Relaxed structures from a DFT study of Si(OEt)4 adsorbed on bare NiSi(010), in the setting Pnma, whose b is the shortest axis

They can include metastable forms and reference structures, such as a clean host or a free molecule. Learned potentials proposed many of the starting structures, and made any amorphous part.

A slab (C8H20Ni80O4Si81), relaxed in r2SCAN+rVV10 with the first 64 atoms held:
193
Lattice="15.057 0 0 -1.2938 15.0013 0 0 0 31" pbc="T T F"
Si 0.959 0.353 5
Si 8.488 0.353 5
Si 4.033 0.986 5
Si 11.562 0.986 5
Ni 6.283 1.199 5
Ni 13.811 1.199 5
Ni 0.978 2.612 5
Ni 8.506 2.612 5
Si 4.4 4.103 5
Si 11.929 4.103 5
Si -0.054 4.736 5
Si 7.474 4.736 5
Ni 2.195 4.949 5
Ni 9.724 4.949 5
Ni 4.419 6.363 5
Ni 11.947 6.363 5
Si 0.312 7.853 5
Si 7.841 7.853 5
Si 3.386 8.487 5
Si 10.915 8.487 5
Ni 5.636 8.699 5
Ni 13.165 8.699 5
Ni 0.331 10.113 5
Ni 7.859 10.113 5
Si 3.753 11.604 5
Si 11.282 11.604 5
Si -0.701 12.237 5
Si 6.827 12.237 5
Ni 1.548 12.45 5
Ni 9.077 12.45 5
Ni 3.772 13.863 5
Ni 11.3 13.863 5
Ni 2.463 1.138 6.674
Ni 9.991 1.138 6.674
Ni 4.686 2.551 6.674
Ni 12.215 2.551 6.674
Si 6.936 2.764 6.674
Si 14.464 2.764 6.674
Si 2.482 3.398 6.674
Si 10.01 3.398 6.674
Ni 5.904 4.888 6.674
Ni 13.432 4.888 6.674
Ni 0.599 6.302 6.674
Ni 8.127 6.302 6.674
Si 2.848 6.515 6.674
Si 10.377 6.515 6.674
Si 5.922 7.148 6.674
Si 13.451 7.148 6.674
Ni 1.816 8.639 6.674
Ni 9.344 8.639 6.674
Ni 4.04 10.052 6.674
Ni 11.568 10.052 6.674
Si 6.289 10.265 6.674
Si 13.818 10.265 6.674
Si 1.835 10.898 6.674
Si 9.363 10.898 6.674
Ni 5.257 12.389 6.674
Ni 12.785 12.389 6.674
Ni -0.048 13.802 6.674
Ni 7.48 13.802 6.674
Si 2.201 14.015 6.674
Si 9.73 14.015 6.674
Si 5.275 14.649 6.674
Si 12.804 14.649 6.674
Si 8.37 0.464 8.193
Si 11.7 0.875 8.198
Si 11.797 4.221 8.184
Si 0.075 4.62 8.187
Si 0.188 7.975 8.186
Si 3.51 8.381 8.195
Si 3.629 11.713 8.198
Si 6.953 12.12 8.191
Ni 11.893 6.458 8.348
Ni 9.176 12.401 8.348
Si 1.049 0.296 8.411
Si 3.967 1.07 8.419
Ni 13.93 1.148 8.415
Ni 6.225 1.278 8.388
Ni 1.067 2.561 8.371
Ni 8.454 2.704 8.353
Si 4.481 4.043 8.426
Si 7.407 4.821 8.424
Ni 2.29 4.902 8.366
Ni 9.661 5.033 8.371
Ni 4.501 6.312 8.368
Si 7.928 7.797 8.425
Si 10.849 8.571 8.424
Ni 5.73 8.657 8.352
Ni 13.104 8.785 8.366
Ni 7.949 10.06 8.372
Ni 0.28 10.206 8.351
Si 11.373 11.54 8.427
Si -0.773 12.311 8.42
Ni 1.484 12.526 8.36
Ni 11.388 13.806 8.361
Ni 3.711 13.953 8.38
Ni 10.011 1.129 9.623
Ni 12.216 2.581 9.616
Ni 13.442 4.891 9.6
Ni 0.584 6.326 9.611
Ni 1.828 8.636 9.627
Ni 4.03 10.066 9.641
Ni 5.274 12.369 9.625
Ni 7.483 13.804 9.621
Si 14.461 2.879 9.95
Si 10.092 3.365 9.906
Si 2.809 6.599 9.9
Si 13.516 7.126 9.905
Si 6.255 10.329 9.912
Si 1.905 10.87 9.915
Si 9.696 14.078 9.902
Si 5.378 14.6 9.898
Ni 2.529 1.121 10.249
Si 6.964 2.716 10.162
Si 2.338 3.407 10.202
Ni 5.969 4.894 10.247
Ni 8.121 6.377 10.247
Si 10.418 6.449 10.165
Si 5.854 7.186 10.166
Si 13.861 10.179 10.171
Si 9.3 10.935 10.167
Ni -0.071 13.858 10.228
Si 2.204 13.892 10.177
Si 12.717 14.636 10.196
Ni 4.659 2.633 10.266
Ni 9.423 8.639 10.252
Ni 11.561 10.123 10.257
Ni 12.86 12.363 10.257
Si 4.42 0.701 11.53
Ni 13.522 1.506 11.463
Ni 8.846 2.348 11.505
Si 14.621 5.026 11.546
Ni 1.882 5.295 11.494
Ni 12.309 6.089 11.524
Ni 5.345 9.028 11.53
Ni 0.697 9.831 11.535
Ni 8.783 12.78 11.529
Ni 4.112 13.597 11.484
Si 8.741 0.021 11.57
Si 0.671 0.722 11.58
Ni 6.614 1.004 11.577
Si 11.216 1.195 11.57
Si 12.159 3.765 11.582
Si 4.081 4.469 11.603
Si 7.842 4.475 11.641
Ni 10.046 4.759 11.595
Ni 4.195 6.68 11.595
Si 0.558 7.521 11.58
Si 7.547 8.202 11.637
Si 11.291 8.215 11.644
Ni 13.496 8.499 11.614
Si 3.037 8.706 11.584
Ni 7.649 10.42 11.599
Si 4.012 11.269 11.599
Si -0.309 11.937 11.635
Ni 1.892 12.224 11.643
Si 6.483 12.44 11.581
Ni 11.057 14.161 11.618
Si 10.98 11.94 11.666
Ni 0.703 2.978 11.758
O 1.072 0.254 13.432
H 13.467 13.731 13.361
O 3.545 1.12 13.838
H 5.031 2.548 13.829
O 1.391 2.827 13.855
H 13.551 0.823 14.049
H 1.63 4.842 14.09
C -1.21 14.388 14.145
H 6.08 0.303 14.165
Si 1.995 1.381 14.273
C 4.615 1.829 14.54
H 14.275 4.218 14.462
C 1.335 4.001 14.723
C 14.04 0.183 14.789
H -0.627 13.791 14.847
C 5.661 0.853 15.012
H 11.996 14.484 15.165
C -0.055 4.165 15.274
H 4.18 2.389 15.376
H 6.471 1.401 15.497
H 2.078 3.881 15.516
H 14.399 0.79 15.618
H 5.249 0.132 15.719
H -0.114 5.094 15.845
O 1.804 1.194 15.862
H 14.74 3.335 15.932
H 1.503 14.372 16.069
C 2.436 0.199 16.689
H 3.306 0.663 17.162
H -0.698 14.232 17.266
C 0.161 14.72 17.729
H 1.094 0.556 18.327
H 0.645 14.003 18.393

A slab (C8H20Ni80O4Si81), relaxed in r2SCAN+rVV10 with the first 64 atoms held:
193
Lattice="15.057 0 0 -1.2938 15.0013 0 0 0 31" pbc="T T F"
Si 0.959 0.353 5
Si 8.488 0.353 5
Si 4.033 0.986 5
Si 11.562 0.986 5
Ni 6.283 1.199 5
Ni 13.811 1.199 5
Ni 0.978 2.612 5
Ni 8.506 2.612 5
Si 4.4 4.103 5
Si 11.929 4.103 5
Si -0.054 4.736 5
Si 7.474 4.736 5
Ni 2.195 4.949 5
Ni 9.724 4.949 5
Ni 4.419 6.363 5
Ni 11.947 6.363 5
Si 0.312 7.853 5
Si 7.841 7.853 5
Si 3.386 8.487 5
Si 10.915 8.487 5
Ni 5.636 8.699 5
Ni 13.165 8.699 5
Ni 0.331 10.113 5
Ni 7.859 10.113 5
Si 3.753 11.604 5
Si 11.282 11.604 5
Si -0.701 12.237 5
Si 6.827 12.237 5
Ni 1.548 12.45 5
Ni 9.077 12.45 5
Ni 3.772 13.863 5
Ni 11.3 13.863 5
Ni 2.463 1.138 6.674
Ni 9.991 1.138 6.674
Ni 4.686 2.551 6.674
Ni 12.215 2.551 6.674
Si 6.936 2.764 6.674
Si 14.464 2.764 6.674
Si 2.482 3.398 6.674
Si 10.01 3.398 6.674
Ni 5.904 4.888 6.674
Ni 13.432 4.888 6.674
Ni 0.599 6.302 6.674
Ni 8.127 6.302 6.674
Si 2.848 6.515 6.674
Si 10.377 6.515 6.674
Si 5.922 7.148 6.674
Si 13.451 7.148 6.674
Ni 1.816 8.639 6.674
Ni 9.344 8.639 6.674
Ni 4.04 10.052 6.674
Ni 11.568 10.052 6.674
Si 6.289 10.265 6.674
Si 13.818 10.265 6.674
Si 1.835 10.898 6.674
Si 9.363 10.898 6.674
Ni 5.257 12.389 6.674
Ni 12.785 12.389 6.674
Ni -0.048 13.802 6.674
Ni 7.48 13.802 6.674
Si 2.201 14.015 6.674
Si 9.73 14.015 6.674
Si 5.275 14.649 6.674
Si 12.804 14.649 6.674
Si 8.364 0.469 8.193
Si 11.681 0.879 8.194
Si 11.809 4.223 8.195
Si 0.064 4.626 8.195
Si 0.182 7.97 8.193
Si 3.518 8.369 8.184
Si 3.639 11.719 8.191
Si 6.954 12.125 8.198
Ni 2.286 4.907 8.347
Ni 5.735 8.653 8.346
Ni 3.724 13.955 8.347
Si 1.048 0.294 8.424
Si 3.973 1.07 8.421
Ni 13.906 1.155 8.358
Ni 6.226 1.283 8.369
Ni 1.061 2.564 8.376
Ni 8.453 2.706 8.352
Si 4.487 4.045 8.424
Si 7.406 4.819 8.425
Ni 9.663 5.028 8.358
Ni 4.508 6.308 8.367
Ni 11.897 6.462 8.368
Si 7.927 7.791 8.423
Si 10.846 8.564 8.417
Ni 13.102 8.777 8.359
Ni 7.944 10.058 8.365
Ni 0.268 10.207 8.386
Si 11.373 11.546 8.416
Si -0.777 12.321 8.432
Ni 9.179 12.395 8.391
Ni 1.488 12.531 8.386
Ni 11.387 13.812 8.385
Ni 9.996 1.14 9.631
Ni 12.199 2.571 9.626
Ni 13.446 4.902 9.633
Ni 0.588 6.319 9.624
Ni 1.839 8.62 9.61
Ni 4.043 10.056 9.619
Ni 5.274 12.384 9.635
Ni 7.463 13.819 9.63
Si 14.416 2.854 9.907
Si 10.078 3.376 9.912
Si 2.815 6.576 9.906
Si 6.253 10.33 9.901
Si 1.946 10.857 9.89
Si 9.681 14.11 9.897
Si 5.346 14.623 9.911
Si 13.533 7.156 9.957
Ni 2.545 1.146 10.245
Si 6.977 2.699 10.166
Si 2.42 3.443 10.163
Si 10.39 6.392 10.158
Si 5.846 7.183 10.164
Ni 9.404 8.617 10.242
Ni 11.546 10.103 10.224
Si 13.821 10.127 10.188
Si 9.302 10.902 10.184
Si 2.249 13.961 10.163
Si 12.729 14.662 10.164
Ni 4.681 2.631 10.251
Ni 5.977 4.887 10.253
Ni 8.106 6.369 10.252
Ni 12.856 12.364 10.294
Ni -0.055 13.88 10.265
Ni 13.507 1.514 11.497
Ni 8.858 2.349 11.53
Ni 1.898 5.286 11.53
Ni 12.292 6.077 11.522
Ni 5.338 9.034 11.528
Ni 0.705 9.841 11.469
Si -0.273 11.941 11.525
Ni 8.809 12.761 11.48
Ni 4.119 13.602 11.52
Si 8.72 0.025 11.588
Si 0.661 0.739 11.579
Si 4.407 0.727 11.647
Ni 6.608 1.013 11.604
Si 11.203 1.192 11.587
Ni 0.759 2.943 11.591
Si 12.161 3.754 11.592
Si 4.103 4.454 11.649
Ni 10.049 4.737 11.633
Si -0.411 4.959 11.588
Ni 4.199 6.673 11.603
Si 0.588 7.518 11.563
Si 11.283 8.157 11.563
Si 3.041 8.696 11.573
Ni 7.632 10.408 11.596
Si 4.029 11.269 11.579
Ni 1.91 12.251 11.588
Si 6.498 12.448 11.578
Ni 11.072 14.166 11.595
Si 7.84 4.465 11.654
Si 7.529 8.187 11.652
Ni 13.499 8.499 11.729
Si 11.006 11.933 11.659
H 9.403 10.2 13.267
H 13.132 13.951 13.418
O 11.237 11.135 13.461
O 13.26 9.406 13.845
O 13.734 12.032 13.876
H 0.533 13.931 13.943
C 10 10.583 14.099
H 0.855 9.155 14.234
H 9.034 12.491 14.22
H 13.975 7.563 14.327
Si 12.683 10.862 14.275
C 13.534 13.415 14.285
H 10.316 9.74 14.715
C -0.21 13.994 14.741
C 13.934 8.54 14.81
C 9.291 11.654 14.874
H 0.95 0.046 14.996
C 0.255 9.054 15.141
H 12.777 13.447 15.077
H 8.359 11.24 15.266
H 0.219 10.028 15.635
H 0.178 13.469 15.616
H 13.297 8.463 15.695
H 9.898 12.009 15.707
H 0.757 8.351 15.81
O 12.275 10.907 15.835
H 13.961 11.82 16.635
C 13.073 11.273 16.968
H 11.926 13.037 17.434
H 13.41 10.353 17.453
C 12.246 12.11 17.912
H 11.359 11.562 18.231
H 12.832 12.365 18.796

A slab (C8H20Ni80O4Si81), relaxed in r2SCAN+rVV10 with the first 64 atoms held:
193
Lattice="15.057 0 0 -1.2938 15.0013 0 0 0 31" pbc="T T F"
Si 0.959 0.353 5
Si 8.488 0.353 5
Si 4.033 0.986 5
Si 11.562 0.986 5
Ni 6.283 1.199 5
Ni 13.811 1.199 5
Ni 0.978 2.612 5
Ni 8.506 2.612 5
Si 4.4 4.103 5
Si 11.929 4.103 5
Si -0.054 4.736 5
Si 7.474 4.736 5
Ni 2.195 4.949 5
Ni 9.724 4.949 5
Ni 4.419 6.363 5
Ni 11.947 6.363 5
Si 0.312 7.853 5
Si 7.841 7.853 5
Si 3.386 8.487 5
Si 10.915 8.487 5
Ni 5.636 8.699 5
Ni 13.165 8.699 5
Ni 0.331 10.113 5
Ni 7.859 10.113 5
Si 3.753 11.604 5
Si 11.282 11.604 5
Si -0.701 12.237 5
Si 6.827 12.237 5
Ni 1.548 12.45 5
Ni 9.077 12.45 5
Ni 3.772 13.863 5
Ni 11.3 13.863 5
Ni 2.463 1.138 6.674
Ni 9.991 1.138 6.674
Ni 4.686 2.551 6.674
Ni 12.215 2.551 6.674
Si 6.936 2.764 6.674
Si 14.464 2.764 6.674
Si 2.482 3.398 6.674
Si 10.01 3.398 6.674
Ni 5.904 4.888 6.674
Ni 13.432 4.888 6.674
Ni 0.599 6.302 6.674
Ni 8.127 6.302 6.674
Si 2.848 6.515 6.674
Si 10.377 6.515 6.674
Si 5.922 7.148 6.674
Si 13.451 7.148 6.674
Ni 1.816 8.639 6.674
Ni 9.344 8.639 6.674
Ni 4.04 10.052 6.674
Ni 11.568 10.052 6.674
Si 6.289 10.265 6.674
Si 13.818 10.265 6.674
Si 1.835 10.898 6.674
Si 9.363 10.898 6.674
Ni 5.257 12.389 6.674
Ni 12.785 12.389 6.674
Ni -0.048 13.802 6.674
Ni 7.48 13.802 6.674
Si 2.201 14.015 6.674
Si 9.73 14.015 6.674
Si 5.275 14.649 6.674
Si 12.804 14.649 6.674
Si 8.368 0.46 8.201
Si 11.693 0.878 8.199
Si 11.803 4.215 8.192
Si 0.075 4.615 8.191
Si 0.179 7.981 8.178
Si 3.516 8.38 8.187
Si 3.636 11.714 8.194
Si 6.947 12.129 8.2
Ni 11.894 6.453 8.343
Ni 5.735 8.658 8.35
Ni 0.277 10.213 8.35
Ni 3.729 13.946 8.34
Si 1.054 0.295 8.416
Si 3.976 1.058 8.414
Ni 13.923 1.154 8.388
Ni 6.228 1.277 8.366
Ni 1.063 2.558 8.367
Ni 8.449 2.7 8.366
Si 4.49 4.041 8.423
Si 7.392 4.815 8.443
Ni 2.297 4.886 8.398
Ni 9.66 5.026 8.378
Ni 4.506 6.308 8.388
Si 7.931 7.8 8.421
Si 10.848 8.569 8.424
Ni 13.1 8.789 8.368
Ni 7.944 10.065 8.369
Si 11.368 11.543 8.424
Si -0.766 12.32 8.421
Ni 9.17 12.405 8.354
Ni 1.493 12.529 8.364
Ni 11.384 13.809 8.357
Ni 10.009 1.124 9.631
Ni 12.23 2.572 9.627
Ni 13.447 4.887 9.615
Ni 0.572 6.327 9.596
Ni 1.821 8.648 9.604
Ni 4.033 10.068 9.632
Ni 5.27 12.376 9.64
Ni 7.47 13.812 9.642
Si 10.102 3.356 9.906
Si 2.79 6.616 9.882
Si 13.511 7.124 9.902
Si 6.257 10.334 9.915
Si 1.91 10.878 9.909
Si 9.696 14.081 9.913
Si 5.34 14.609 9.91
Si 14.474 2.876 9.968
Ni 2.554 1.105 10.238
Ni 4.66 2.61 10.243
Si 6.951 2.673 10.174
Si 2.358 3.383 10.213
Ni 8.125 6.376 10.245
Si 10.425 6.457 10.161
Si 5.869 7.173 10.161
Ni 9.42 8.64 10.25
Si 13.859 10.194 10.168
Si 9.292 10.932 10.168
Ni -0.047 13.86 10.23
Si 2.261 13.921 10.163
Si 12.687 14.634 10.164
Ni 5.961 4.871 10.308
Ni 11.56 10.126 10.253
Ni 12.862 12.37 10.253
Si 0.631 0.736 11.481
Ni 13.51 1.508 11.492
Ni 8.854 2.342 11.509
Ni 1.896 5.287 11.457
Ni 12.307 6.098 11.528
Si 0.545 7.532 11.55
Ni 5.342 9.007 11.509
Ni 0.692 9.844 11.519
Ni 8.784 12.775 11.532
Ni 4.138 13.581 11.545
Si 8.726 0.016 11.595
Ni 6.608 0.983 11.612
Si 11.203 1.192 11.589
Si 12.174 3.772 11.578
Si 4.069 4.444 11.641
Si 7.879 4.468 11.585
Ni 10.066 4.763 11.589
Si -0.422 5.025 11.567
Ni 4.187 6.68 11.567
Si 7.549 8.198 11.643
Si 11.285 8.222 11.646
Ni 13.487 8.51 11.601
Si 3.032 8.717 11.556
Ni 7.644 10.418 11.607
Si 3.992 11.262 11.594
Si -0.323 11.965 11.643
Ni 1.88 12.252 11.615
Si 6.48 12.443 11.591
Ni 11.059 14.168 11.633
Si 4.404 0.684 11.654
Si 10.98 11.945 11.65
Ni 0.725 2.977 11.779
H 5.981 3.034 13.163
O 4.096 3.804 13.442
O 1.582 2.823 13.823
C 5.413 3.388 14.025
H 6.17 5.401 14.045
H 3.443 6.814 13.989
H 0.758 0.976 14.123
H 14.007 2.669 14.321
Si 2.693 3.87 14.402
O 2.072 5.351 14.48
H 1.228 7.858 14.479
C 0.905 1.884 14.715
H 5.204 2.549 14.684
C 6.073 4.545 14.718
C 2.847 6.505 14.861
H 7.079 4.241 15.017
C 14.649 2.454 15.178
C 1.915 7.607 15.289
H 1.578 1.646 15.54
H 2.49 8.5 15.538
H 5.522 4.842 15.61
H -0.263 3.378 15.743
H 3.538 6.233 15.668
H 14.14 1.728 15.816
O 3.254 3.385 15.842
H 1.33 7.308 16.161
H 2.034 4.6 17.008
C 2.681 3.722 17.115
H 2.057 2.883 17.438
H 4.382 4.845 17.818
C 3.786 3.979 18.11
H 4.444 3.112 18.181
H 3.362 4.173 19.096

A slab (C8H20Ni80O4Si81), relaxed in r2SCAN+rVV10 with the first 64 atoms held:
193
Lattice="15.057 0 0 -1.2938 15.0013 0 0 0 31" pbc="T T F"
Si 0.959 0.353 5
Si 8.488 0.353 5
Si 4.033 0.986 5
Si 11.562 0.986 5
Ni 6.283 1.199 5
Ni 13.811 1.199 5
Ni 0.978 2.612 5
Ni 8.506 2.612 5
Si 4.4 4.103 5
Si 11.929 4.103 5
Si -0.054 4.736 5
Si 7.474 4.736 5
Ni 2.195 4.949 5
Ni 9.724 4.949 5
Ni 4.419 6.363 5
Ni 11.947 6.363 5
Si 0.312 7.853 5
Si 7.841 7.853 5
Si 3.386 8.487 5
Si 10.915 8.487 5
Ni 5.636 8.699 5
Ni 13.165 8.699 5
Ni 0.331 10.113 5
Ni 7.859 10.113 5
Si 3.753 11.604 5
Si 11.282 11.604 5
Si -0.701 12.237 5
Si 6.827 12.237 5
Ni 1.548 12.45 5
Ni 9.077 12.45 5
Ni 3.772 13.863 5
Ni 11.3 13.863 5
Ni 2.463 1.138 6.674
Ni 9.991 1.138 6.674
Ni 4.686 2.551 6.674
Ni 12.215 2.551 6.674
Si 6.936 2.764 6.674
Si 14.464 2.764 6.674
Si 2.482 3.398 6.674
Si 10.01 3.398 6.674
Ni 5.904 4.888 6.674
Ni 13.432 4.888 6.674
Ni 0.599 6.302 6.674
Ni 8.127 6.302 6.674
Si 2.848 6.515 6.674
Si 10.377 6.515 6.674
Si 5.922 7.148 6.674
Si 13.451 7.148 6.674
Ni 1.816 8.639 6.674
Ni 9.344 8.639 6.674
Ni 4.04 10.052 6.674
Ni 11.568 10.052 6.674
Si 6.289 10.265 6.674
Si 13.818 10.265 6.674
Si 1.835 10.898 6.674
Si 9.363 10.898 6.674
Ni 5.257 12.389 6.674
Ni 12.785 12.389 6.674
Ni -0.048 13.802 6.674
Ni 7.48 13.802 6.674
Si 2.201 14.015 6.674
Si 9.73 14.015 6.674
Si 5.275 14.649 6.674
Si 12.804 14.649 6.674
Si 8.366 0.47 8.19
Si 11.685 0.878 8.195
Si 11.802 4.216 8.198
Si 0.075 4.621 8.189
Si 0.199 7.967 8.194
Si 3.511 8.372 8.199
Si 3.624 11.721 8.189
Si 6.953 12.13 8.19
Ni 2.296 4.902 8.349
Ni 0.282 10.206 8.348
Ni 9.174 12.412 8.345
Si 1.047 0.296 8.425
Si 3.968 1.071 8.425
Ni 13.906 1.156 8.352
Ni 6.224 1.281 8.365
Ni 1.068 2.56 8.371
Ni 8.455 2.702 8.351
Si 4.491 4.04 8.426
Si 7.403 4.809 8.42
Ni 9.659 5.027 8.367
Ni 4.503 6.307 8.362
Ni 11.88 6.458 8.387
Si 7.928 7.798 8.412
Ni 5.738 8.642 8.399
Si 10.843 8.577 8.431
Ni 13.106 8.782 8.389
Ni 7.949 10.063 8.387
Si 11.374 11.542 8.435
Si -0.766 12.323 8.424
Ni 1.488 12.534 8.37
Ni 11.386 13.814 8.367
Ni 3.717 13.959 8.35
Ni 10.006 1.131 9.63
Ni 12.207 2.564 9.639
Ni 13.451 4.868 9.618
Ni 0.603 6.306 9.626
Ni 1.832 8.63 9.639
Ni 4.019 10.07 9.625
Ni 5.26 12.395 9.614
Ni 7.471 13.824 9.621
Si 14.431 2.831 9.909
Si 10.082 3.364 9.911
Si 2.817 6.578 9.909
Si 13.551 7.099 9.885
Si 6.236 10.365 9.896
Si 1.902 10.87 9.913
Si 9.697 14.092 9.904
Si 5.346 14.628 9.909
Si 6.974 2.673 10.168
Si 2.418 3.436 10.167
Ni 8.106 6.358 10.225
Si 10.381 6.44 10.18
Si 5.841 7.139 10.193
Si 13.853 10.227 10.156
Si 9.313 10.946 10.152
Ni 12.857 12.399 10.25
Ni -0.052 13.88 10.249
Si 2.243 13.949 10.167
Si 12.733 14.687 10.167
Ni 2.543 1.14 10.253
Ni 4.677 2.624 10.258
Ni 5.975 4.862 10.255
Ni 9.406 8.647 10.28
Ni 11.556 10.133 10.292
Ni 13.521 1.53 11.528
Ni 8.872 2.33 11.531
Ni 1.903 5.277 11.53
Ni 12.282 6.117 11.465
Ni 13.466 8.514 11.55
Ni 5.361 9.016 11.473
Ni 0.659 9.85 11.513
Ni 8.78 12.781 11.5
Ni 4.13 13.596 11.526
Si 8.73 0.015 11.586
Si 0.665 0.705 11.634
Si 4.41 0.717 11.645
Ni 6.615 0.999 11.618
Si 11.215 1.205 11.585
Ni 0.766 2.922 11.598
Si 12.182 3.79 11.584
Si 7.869 4.434 11.615
Ni 10.061 4.745 11.616
Si -0.4 4.944 11.579
Ni 4.185 6.662 11.62
Si 0.536 7.528 11.573
Si 7.561 8.216 11.592
Si 11.248 8.235 11.629
Si 3.047 8.693 11.583
Ni 7.645 10.447 11.572
Si 3.984 11.273 11.585
Si -0.335 11.983 11.65
Ni 1.869 12.264 11.601
Si 6.469 12.479 11.556
Ni 11.08 14.179 11.601
Si 4.099 4.442 11.668
Si 10.992 11.965 11.652
H 6.559 6.221 13.336
O 7.985 7.694 13.428
O 10.632 8.296 13.55
H 12.531 7.611 13.914
H 12.636 10.098 13.935
C 7.005 6.81 14.139
H 5.472 8.309 14.192
Si 9.139 8.591 14.246
O 8.889 10.173 14.197
H 6.953 10.89 14.173
H 8.584 12.787 14.239
C 11.8 8.196 14.478
H 7.598 6.161 14.781
C 12.315 9.562 14.832
C 5.978 7.621 14.875
C 7.81 10.886 14.854
C 8.276 12.285 15.16
H 5.225 6.939 15.278
H 11.464 7.61 15.331
H 11.565 10.168 15.345
H 13.183 9.453 15.487
H 7.46 12.857 15.607
O 9.107 7.984 15.738
H 6.418 8.175 15.705
H 7.522 10.349 15.765
H 9.122 12.277 15.849
H 9.572 9.725 16.778
C 9.497 8.646 16.953
H 10.492 8.283 17.227
H 7.514 8.741 17.797
C 8.498 8.337 18.039
H 8.406 7.26 18.177
H 8.826 8.78 18.981

The free adsorbate (C8H20O4Si), relaxed in r2SCAN+rVV10:
33
C8H20O4Si
Si 0.13 -0.245 -0.497
C -2.026 2.379 0.449
C -0.619 2.346 -0.107
O -0.432 1.209 -0.949
H -2.199 1.514 1.091
H -2.755 2.367 -0.363
H -2.181 3.284 1.04
H 0.111 2.336 0.709
H -0.426 3.227 -0.724
C 4.024 -0.128 -1.099
C 2.706 0.403 -0.589
O 1.669 -0.508 -0.948
H 4.835 0.554 -0.84
H 4.236 -1.104 -0.662
H 3.993 -0.238 -2.183
H 2.736 0.521 0.503
H 2.493 1.387 -1.023
C 0.254 -1.059 3.376
C 0.435 -1.38 1.911
O -0.016 -0.271 1.133
H 0.831 -0.174 3.647
H -0.796 -0.863 3.596
H 0.589 -1.894 3.993
H 1.488 -1.584 1.686
H -0.138 -2.273 1.637
C -2.697 -0.966 -2.5
C -2.122 -1.478 -1.198
O -0.694 -1.432 -1.227
H -2.317 -1.552 -3.337
H -3.786 -1.04 -2.489
H -2.419 0.077 -2.652
H -2.506 -0.893 -0.352
H -2.403 -2.52 -1.031
